Relaxed structures: Fm-3m Au(111) on Immm K2PtS2(001)

10 cells of Au(111) on 3 of K2PtS2(001), with [2-31] along [110]; the film is strained by +4.5% and −0.1% in the plane and −2.9% along its normal. The learned potential PET-MAD placed the film on the substrate, for up to three pairs of terminations. DFT then relaxed up to 6 Å on each side of the interface, with the rest of the substrate held and the rest of the film rigid, and the same atoms of each slab alone.

The interface (Au50K30Pt15S30), relaxed in r2SCAN+rVV10:
125
Lattice="3.6101 7.0572 0 -7.2203 7.0572 0 0 0 48" pbc="T T F"
K -1.803 3.534 6.979
K 1.807 3.534 6.979
K -1.803 10.591 6.979
S -0.004 1.531 8.502
S -3.614 5.529 8.506
S -0.004 5.529 8.506
Pt -5.419 7.059 8.497
Pt -1.809 7.059 8.497
Pt 1.801 7.059 8.497
S -3.614 8.588 8.502
S -0.004 8.588 8.502
S -3.614 12.586 8.506
K -1.811 3.529 10.391
K 1.799 3.529 10.391
K -1.811 10.586 10.391
K -7.219 7.057 11.386
K -3.609 7.057 11.386
K 0.001 7.057 11.386
S -1.805 1.993 13.206
Pt -3.61 3.529 13.206
Pt 0 3.529 13.206
S -1.805 5.064 13.206
S 1.805 5.064 13.206
S -5.415 9.05 13.206
S -1.805 9.05 13.206
Pt -3.61 10.586 13.206
S -1.805 12.121 13.206
K 0 0 14.997
K -3.61 7.057 14.997
K 0 7.057 14.997
K -1.805 3.529 16.069
K 1.805 3.529 16.069
K -1.805 10.586 16.069
S 0 1.535 17.86
S -3.61 5.522 17.86
S 0 5.522 17.86
Pt -5.415 7.057 17.86
Pt -1.805 7.057 17.86
Pt 1.805 7.057 17.86
S -3.61 8.593 17.86
S 0 8.593 17.86
S -3.61 12.579 17.86
K -1.805 3.529 19.651
K 1.805 3.529 19.651
K -1.805 10.586 19.651
K 0 0 20.723
K -3.61 7.057 20.723
K 0 7.057 20.723
S -1.805 1.993 22.514
Pt -3.61 3.529 22.514
Pt 0 3.529 22.514
S -1.805 5.064 22.514
S 1.805 5.064 22.514
S -5.415 9.05 22.514
S -1.805 9.05 22.514
Pt -3.61 10.586 22.514
S -1.805 12.121 22.514
K 0 0 24.312
K -3.61 7.058 24.313
K -0.002 7.058 24.307
K -1.807 3.528 25.372
K 1.804 3.53 25.373
K -1.809 10.589 25.375
S -0.008 5.551 27.149
S -0.004 1.508 27.159
S -3.613 5.551 27.162
Pt -5.419 7.058 27.178
Pt -1.811 7.062 27.174
Pt 1.802 7.056 27.172
S -3.618 8.57 27.162
S -0.002 8.567 27.151
S -3.612 12.604 27.159
K -1.809 3.526 28.883
K 1.776 3.562 28.88
K -1.794 10.561 28.885
Au -1.035 6.042 31.728
Au -3.928 6.761 31.731
Au -6.818 7.518 31.733
Au 1.116 8.225 31.738
Au -0.274 3.255 31.791
Au -3.274 3.962 31.794
Au 1.839 5.406 31.77
Au -1.761 8.857 31.782
Au -4.599 9.578 31.811
Au -2.544 11.757 31.809
Au 0.935 2.06 34.1
Au -1.964 2.776 34.09
Au 0.208 4.896 34.096
Au -2.667 5.595 34.081
Au -5.555 6.315 34.086
Au 2.387 7.026 34.08
Au -0.493 7.7 34.082
Au -3.386 8.394 34.102
Au -1.257 10.53 34.107
Au -4.142 11.249 34.11
Au -0.719 1.607 36.372
Au 1.447 3.724 36.372
Au -1.441 4.43 36.372
Au -4.329 5.136 36.372
Au 0.725 6.547 36.372
Au -2.163 7.253 36.372
Au -5.051 7.959 36.372
Au 0.003 9.37 36.372
Au -2.885 10.076 36.372
Au -3.607 12.899 36.372
Au -0.222 3.248 38.667
Au -3.11 3.953 38.667
Au 1.945 5.365 38.667
Au -0.944 6.071 38.667
Au -3.832 6.776 38.667
Au -6.72 7.482 38.667
Au 1.222 8.188 38.667
Au -1.666 8.893 38.667
Au -4.554 9.599 38.667
Au -2.388 11.716 38.667
Au 0.999 2.07 41.013
Au -1.889 2.776 41.013
Au 0.277 4.893 41.013
Au -2.611 5.599 41.013
Au -5.499 6.305 41.013
Au 2.443 7.01 41.013
Au -0.445 7.716 41.013
Au -3.333 8.422 41.013
Au -1.167 10.539 41.013
Au -4.055 11.245 41.013

The strained slab of Fm-3m Au(111) alone (Au50), relaxed in r2SCAN+rVV10:
50
Lattice="3.6101 7.0572 0 -7.2203 7.0572 0 0 0 22.4" pbc="T T F"
Au -0.315 3.243 6.596
Au -3.204 3.948 6.597
Au 1.85 5.359 6.596
Au -1.036 6.066 6.596
Au -3.925 6.771 6.596
Au -6.814 7.478 6.597
Au 1.128 8.183 6.596
Au -1.761 8.888 6.596
Au -4.647 9.594 6.595
Au -2.484 11.711 6.597
Au 0.933 2.056 8.914
Au -1.954 2.761 8.913
Au 0.211 4.879 8.914
Au -2.676 5.584 8.913
Au -5.564 6.289 8.913
Au 2.377 6.995 8.913
Au -0.511 7.702 8.914
Au -3.4 8.407 8.914
Au -1.233 10.524 8.914
Au -4.122 11.23 8.914
Au -0.723 1.589 11.198
Au 1.443 3.706 11.198
Au -1.445 4.412 11.198
Au -4.333 5.118 11.198
Au 0.721 6.529 11.198
Au -2.167 7.235 11.198
Au -5.055 7.941 11.198
Au -0.001 9.352 11.198
Au -2.889 10.058 11.198
Au -3.611 12.88 11.198
Au -0.225 3.229 13.494
Au -3.114 3.935 13.494
Au 1.94 5.346 13.494
Au -0.948 6.052 13.494
Au -3.836 6.758 13.494
Au -6.724 7.464 13.494
Au 1.218 8.169 13.494
Au -1.67 8.875 13.494
Au -4.558 9.581 13.494
Au -2.392 11.698 13.494
Au 0.995 2.052 15.839
Au -1.893 2.758 15.839
Au 0.273 4.875 15.839
Au -2.615 5.58 15.839
Au -5.503 6.286 15.839
Au 2.439 6.992 15.839
Au -0.449 7.698 15.839
Au -3.337 8.403 15.839
Au -1.171 10.521 15.839
Au -4.059 11.226 15.839
